Relaxed surfaces of Ni3N (P6322)

Miller indices refer to the conventional cell with roughly a = 4.6 Å, c = 4.2 Å. A slab's termination, or an adsorbate's site, needn't be the most stable one. Unless it was free, the lattice is the bulk crystal's, which may come from another functional.

A (11-21) slab with OH added as an adsorbate (HN16Ni48O), relaxed in RPBE with the first 33 atoms held:
66
Lattice="8.0671 0 0 0 9.8486 0 0 0 22.1876" pbc="T T F"
N 5.395 8.934 5.941
Ni 5.395 0.721 6.613
Ni 8.007 0.778 6.717
N 6.705 2.086 6.684
Ni 1.327 5.641 6.735
Ni 3.904 5.627 6.715
N 2.607 6.943 6.654
Ni 2.833 0.813 6.805
Ni 6.907 5.67 6.808
Ni 3.98 8.293 6.81
Ni 5.404 3.366 6.933
Ni 6.709 8.265 6.926
Ni 2.62 3.399 7.01
Ni 8.027 3.376 7.016
Ni 1.366 8.283 6.958
N 1.38 0.151 7.68
N 5.397 5.077 7.662
Ni 2.719 6.776 8.646
Ni 5.341 6.774 8.62
Ni 1.315 1.837 8.66
Ni 4.079 1.87 8.661
Ni 6.74 1.855 8.663
Ni 0.018 6.788 8.681
N 2.682 3.159 8.81
N 6.717 8.083 8.823
Ni 1.295 4.477 8.947
Ni 4.047 4.479 8.988
Ni 6.691 4.469 9.018
Ni 0.019 9.406 8.981
Ni 2.692 9.389 8.999
Ni 5.368 9.402 8.986
N 5.42 1.245 9.844
N 1.386 6.173 9.844
Ni 2.687 2.913 10.689
Ni 5.343 2.945 10.727
Ni 0.029 2.954 10.683
Ni 1.32 7.86 10.729
Ni 4.043 7.86 10.681
Ni 6.731 7.874 10.681
N 6.72 4.259 10.877
N 2.671 9.157 10.89
Ni 4.045 0.654 11.004
Ni 6.763 0.665 11.028
Ni 0.035 5.557 11.027
Ni 2.716 5.558 11.018
Ni 5.379 5.595 11.046
Ni 1.311 0.643 11.055
N 1.39 2.345 11.989
N 5.37 7.275 11.958
Ni 1.404 4.048 12.736
Ni 4.018 4.031 12.665
Ni 6.655 4.036 12.677
Ni 5.463 8.98 12.692
Ni 2.782 9.092 12.73
Ni 5.355 1.791 12.936
Ni 7.954 1.817 12.937
Ni 8.01 9 12.855
N 6.659 0.52 13.006
N 2.729 5.311 12.997
Ni 3.937 6.682 12.95
Ni 6.868 6.699 12.975
Ni 2.772 1.742 13.058
Ni 1.365 6.645 13.06
N 0.093 7.538 13.852
O 3 0.299 14.357
H 2.227 0.253 14.948

A (11-21) slab with OH added as an adsorbate (HN16Ni48O), relaxed in RPBE with the first 33 atoms held:
66
Lattice="8.0671 0 0 0 9.8486 0 0 0 22.1876" pbc="T T F"
N 5.395 8.934 5.941
Ni 5.395 0.721 6.613
Ni 8.007 0.778 6.717
N 6.705 2.086 6.684
Ni 1.327 5.641 6.735
Ni 3.904 5.627 6.715
N 2.607 6.943 6.654
Ni 2.833 0.813 6.805
Ni 6.907 5.67 6.808
Ni 3.98 8.293 6.81
Ni 5.404 3.366 6.933
Ni 6.709 8.265 6.926
Ni 2.62 3.399 7.01
Ni 8.027 3.376 7.016
Ni 1.366 8.283 6.958
N 1.38 0.151 7.68
N 5.397 5.077 7.662
Ni 2.719 6.776 8.646
Ni 5.341 6.774 8.62
Ni 1.315 1.837 8.66
Ni 4.079 1.87 8.661
Ni 6.74 1.855 8.663
Ni 0.018 6.788 8.681
N 2.682 3.159 8.81
N 6.717 8.083 8.823
Ni 1.295 4.477 8.947
Ni 4.047 4.479 8.988
Ni 6.691 4.469 9.018
Ni 0.019 9.406 8.981
Ni 2.692 9.389 8.999
Ni 5.368 9.402 8.986
N 5.42 1.245 9.844
N 1.386 6.173 9.844
Ni 8.061 2.927 10.663
Ni 2.683 2.951 10.669
Ni 1.35 7.866 10.697
Ni 4.062 7.868 10.692
Ni 6.727 7.85 10.681
Ni 5.33 2.917 10.772
N 6.691 4.247 10.874
N 2.707 9.188 10.865
Ni 6.751 0.634 11.04
Ni 4.057 0.652 11.038
Ni 2.706 5.549 11.031
Ni 0.026 5.555 11.003
Ni 5.324 5.553 11.046
Ni 1.342 0.646 11.059
N 1.331 2.342 11.945
N 5.406 7.236 11.997
Ni 6.727 4.008 12.67
Ni 1.331 4.072 12.696
Ni 5.429 8.941 12.709
Ni 3.978 4.126 12.778
Ni 2.698 9.018 12.759
Ni 6.857 6.578 12.877
Ni 8.065 8.918 12.875
N 6.735 0.395 12.968
Ni 7.967 1.78 12.956
Ni 2.737 1.877 12.979
N 2.62 5.375 12.992
Ni 3.934 6.689 12.959
Ni 1.332 6.715 13.093
Ni 5.469 1.64 13.209
N 1.42 8.342 13.781
O 4.113 2.591 14.17
H 4.076 2.665 15.137

A (11-21) slab with OH added as an adsorbate (HN16Ni48O), relaxed in RPBE with the first 33 atoms held:
66
Lattice="8.0671 0 0 0 9.8486 0 0 0 22.1876" pbc="T T F"
N 5.395 8.934 5.941
Ni 5.395 0.721 6.613
Ni 8.007 0.778 6.717
N 6.705 2.086 6.684
Ni 1.327 5.641 6.735
Ni 3.904 5.627 6.715
N 2.607 6.943 6.654
Ni 2.833 0.813 6.805
Ni 6.907 5.67 6.808
Ni 3.98 8.293 6.81
Ni 5.404 3.366 6.933
Ni 6.709 8.265 6.926
Ni 2.62 3.399 7.01
Ni 8.027 3.376 7.016
Ni 1.366 8.283 6.958
N 1.38 0.151 7.68
N 5.397 5.077 7.662
Ni 2.719 6.776 8.646
Ni 5.341 6.774 8.62
Ni 1.315 1.837 8.66
Ni 4.079 1.87 8.661
Ni 6.74 1.855 8.663
Ni 0.018 6.788 8.681
N 2.682 3.159 8.81
N 6.717 8.083 8.823
Ni 1.295 4.477 8.947
Ni 4.047 4.479 8.988
Ni 6.691 4.469 9.018
Ni 0.019 9.406 8.981
Ni 2.692 9.389 8.999
Ni 5.368 9.402 8.986
N 5.42 1.245 9.844
N 1.386 6.173 9.844
Ni 0.01 2.926 10.692
Ni 5.334 2.931 10.742
Ni 2.674 2.958 10.674
Ni 1.343 7.861 10.7
Ni 4.047 7.867 10.687
Ni 6.719 7.86 10.678
N 6.715 4.249 10.883
N 2.69 9.192 10.861
Ni 1.305 0.634 11.034
Ni 4.065 0.64 11.025
Ni 6.737 0.636 11.05
Ni 0.041 5.541 11.023
Ni 2.687 5.528 11.041
Ni 5.331 5.565 11.027
N 1.364 2.334 11.992
N 5.381 7.245 11.994
Ni 1.327 4.042 12.739
Ni 6.671 4.031 12.692
Ni 5.389 8.966 12.703
Ni 3.931 4.094 12.825
Ni 2.679 9.025 12.759
Ni 2.838 1.735 12.875
Ni 6.85 6.62 12.86
Ni 3.903 6.685 12.94
Ni 8.028 8.927 12.888
N 6.673 0.404 12.999
Ni 7.996 1.711 12.96
N 2.599 5.356 12.998
Ni 5.403 1.711 13.129
Ni 1.314 6.711 13.094
N 1.397 8.344 13.77
O 5.368 3.437 14.084
H 5.349 3.491 15.053

A (11-21) slab with H added as an adsorbate (HN16Ni48), relaxed in RPBE with the first 33 atoms held:
65
Lattice="8.0671 0 0 0 9.8486 0 0 0 22.1876" pbc="T T F"
N 5.395 8.934 5.941
Ni 5.395 0.721 6.613
Ni 8.007 0.778 6.717
N 6.705 2.086 6.684
Ni 1.327 5.641 6.735
Ni 3.904 5.627 6.715
N 2.607 6.943 6.654
Ni 2.833 0.813 6.805
Ni 6.907 5.67 6.808
Ni 3.98 8.293 6.81
Ni 5.404 3.366 6.933
Ni 6.709 8.265 6.926
Ni 2.62 3.399 7.01
Ni 8.027 3.376 7.016
Ni 1.366 8.283 6.958
N 1.38 0.151 7.68
N 5.397 5.077 7.662
Ni 2.719 6.776 8.646
Ni 5.341 6.774 8.62
Ni 1.315 1.837 8.66
Ni 4.079 1.87 8.661
Ni 6.74 1.855 8.663
Ni 0.018 6.788 8.681
N 2.682 3.159 8.81
N 6.717 8.083 8.823
Ni 1.295 4.477 8.947
Ni 4.047 4.479 8.988
Ni 6.691 4.469 9.018
Ni 0.019 9.406 8.981
Ni 2.692 9.389 8.999
Ni 5.368 9.402 8.986
N 5.42 1.245 9.844
N 1.386 6.173 9.844
Ni 0.028 2.948 10.699
Ni 2.675 2.933 10.668
Ni 5.343 2.944 10.729
Ni 1.304 7.853 10.723
Ni 4.047 7.859 10.683
Ni 6.726 7.888 10.681
N 6.727 4.255 10.878
N 2.662 9.17 10.865
Ni 4.049 0.628 11.004
Ni 6.754 0.657 11.041
Ni 0.038 5.555 11.03
Ni 2.712 5.565 11.028
Ni 1.302 0.633 11.068
Ni 5.398 5.603 11.073
N 1.391 2.321 12.016
N 5.375 7.273 11.996
Ni 1.408 4.016 12.75
Ni 4.033 4.023 12.665
Ni 6.672 4.025 12.68
Ni 2.686 8.934 12.673
Ni 5.401 8.99 12.735
Ni 2.869 1.699 12.89
Ni 5.349 1.776 12.945
Ni 8.011 9.043 12.873
N 6.646 0.501 13.025
Ni 7.956 1.798 12.962
N 2.732 5.294 12.993
Ni 3.92 6.694 12.961
Ni 6.883 6.768 12.965
Ni 1.393 6.574 13.127
N 0.134 7.559 13.997
H 0.078 7.699 15.011

A (11-21) slab with H added as an adsorbate (HN16Ni48), relaxed in RPBE with the first 33 atoms held:
65
Lattice="8.0671 0 0 0 9.8486 0 0 0 22.1876" pbc="T T F"
N 5.395 8.934 5.941
Ni 5.395 0.721 6.613
Ni 8.007 0.778 6.717
N 6.705 2.086 6.684
Ni 1.327 5.641 6.735
Ni 3.904 5.627 6.715
N 2.607 6.943 6.654
Ni 2.833 0.813 6.805
Ni 6.907 5.67 6.808
Ni 3.98 8.293 6.81
Ni 5.404 3.366 6.933
Ni 6.709 8.265 6.926
Ni 2.62 3.399 7.01
Ni 8.027 3.376 7.016
Ni 1.366 8.283 6.958
N 1.38 0.151 7.68
N 5.397 5.077 7.662
Ni 2.719 6.776 8.646
Ni 5.341 6.774 8.62
Ni 1.315 1.837 8.66
Ni 4.079 1.87 8.661
Ni 6.74 1.855 8.663
Ni 0.018 6.788 8.681
N 2.682 3.159 8.81
N 6.717 8.083 8.823
Ni 1.295 4.477 8.947
Ni 4.047 4.479 8.988
Ni 6.691 4.469 9.018
Ni 0.019 9.406 8.981
Ni 2.692 9.389 8.999
Ni 5.368 9.402 8.986
N 5.42 1.245 9.844
N 1.386 6.173 9.844
Ni 0.019 2.943 10.697
Ni 2.673 2.939 10.662
Ni 5.339 2.936 10.731
Ni 1.314 7.859 10.721
Ni 4.05 7.861 10.671
Ni 6.724 7.874 10.688
N 6.711 4.249 10.876
N 2.672 9.179 10.865
Ni 4.051 0.634 11.003
Ni 6.755 0.655 11.045
Ni 0.033 5.554 11.028
Ni 2.715 5.558 11.028
Ni 1.317 0.636 11.094
Ni 5.373 5.583 11.062
N 1.366 2.337 12.009
N 5.373 7.271 11.964
Ni 6.681 4.019 12.674
Ni 1.393 4.054 12.719
Ni 2.728 8.957 12.668
Ni 5.423 8.968 12.732
Ni 4.022 4.014 12.751
Ni 2.854 1.762 12.913
Ni 3.932 6.684 12.943
Ni 8.024 8.988 12.897
N 6.66 0.488 13.008
Ni 5.348 1.75 13.005
Ni 7.951 1.791 12.962
N 2.72 5.315 12.989
Ni 6.861 6.689 12.988
Ni 1.377 6.668 13.082
H 4.116 2.576 13.757
N 0.078 7.512 13.879

A (11-21) slab with H added as an adsorbate (HN16Ni48), relaxed in RPBE with the first 33 atoms held:
65
Lattice="8.0671 0 0 0 9.8486 0 0 0 22.1876" pbc="T T F"
N 5.395 8.934 5.941
Ni 5.395 0.721 6.613
Ni 8.007 0.778 6.717
N 6.705 2.086 6.684
Ni 1.327 5.641 6.735
Ni 3.904 5.627 6.715
N 2.607 6.943 6.654
Ni 2.833 0.813 6.805
Ni 6.907 5.67 6.808
Ni 3.98 8.293 6.81
Ni 5.404 3.366 6.933
Ni 6.709 8.265 6.926
Ni 2.62 3.399 7.01
Ni 8.027 3.376 7.016
Ni 1.366 8.283 6.958
N 1.38 0.151 7.68
N 5.397 5.077 7.662
Ni 2.719 6.776 8.646
Ni 5.341 6.774 8.62
Ni 1.315 1.837 8.66
Ni 4.079 1.87 8.661
Ni 6.74 1.855 8.663
Ni 0.018 6.788 8.681
N 2.682 3.159 8.81
N 6.717 8.083 8.823
Ni 1.295 4.477 8.947
Ni 4.047 4.479 8.988
Ni 6.691 4.469 9.018
Ni 0.019 9.406 8.981
Ni 2.692 9.389 8.999
Ni 5.368 9.402 8.986
N 5.42 1.245 9.844
N 1.386 6.173 9.844
Ni 0.019 2.948 10.711
Ni 2.678 2.936 10.67
Ni 5.338 2.943 10.71
Ni 1.316 7.857 10.722
Ni 4.047 7.865 10.672
Ni 6.725 7.877 10.687
N 6.712 4.253 10.873
N 2.671 9.181 10.865
Ni 4.057 0.641 11.011
Ni 6.761 0.66 11.04
Ni 0.034 5.545 11.037
Ni 2.713 5.555 11.027
Ni 1.306 0.634 11.066
Ni 5.384 5.6 11.051
N 1.398 2.326 12.016
N 5.368 7.281 11.968
Ni 1.407 4.037 12.73
Ni 6.669 4.024 12.695
Ni 2.717 8.961 12.67
Ni 5.417 8.994 12.721
Ni 4.039 4.029 12.76
Ni 2.862 1.711 12.903
Ni 3.924 6.694 12.941
Ni 8.026 8.987 12.891
N 6.665 0.485 13
Ni 5.382 1.789 13.005
Ni 7.987 1.766 12.966
N 2.724 5.306 12.983
Ni 6.859 6.706 12.984
Ni 1.37 6.655 13.082
H 5.325 3.341 13.634
N 0.083 7.516 13.88
